Relaxed crystal structures

ZnCo3S4 (P-4m2), relaxed in r2SCAN:
{"group": "P-4m2", "cell": {"a": 3.723, "c": 10.573}, "sites": [["Zn", "1a", 0, 0, 0], ["Co", "2f", 0.5, 0.5, 0.255], ["Co", "1d", 0, 0, 0.5], ["S", "2g", 0, 0.5, 0.1312], ["S", "2g", 0, 0.5, 0.6228]]}

ZnCo3S4 (P3m1), relaxed in r2SCAN:
{"group": "P3m1", "cell": {"a": 3.726, "c": 12.321}, "sites": [["Zn", "1b", "1/3", "2/3", 0], ["S", "1b", "1/3", "2/3", 0.1898], ["Co", "1c", "2/3", "1/3", 0.2516], ["S", "1c", "2/3", "1/3", 0.4373], ["Co", "1b", "1/3", "2/3", 0.4989], ["S", "1b", "1/3", "2/3", 0.6844], ["Co", "1c", "2/3", "1/3", 0.7456], ["S", "1c", "2/3", "1/3", 0.932]]}
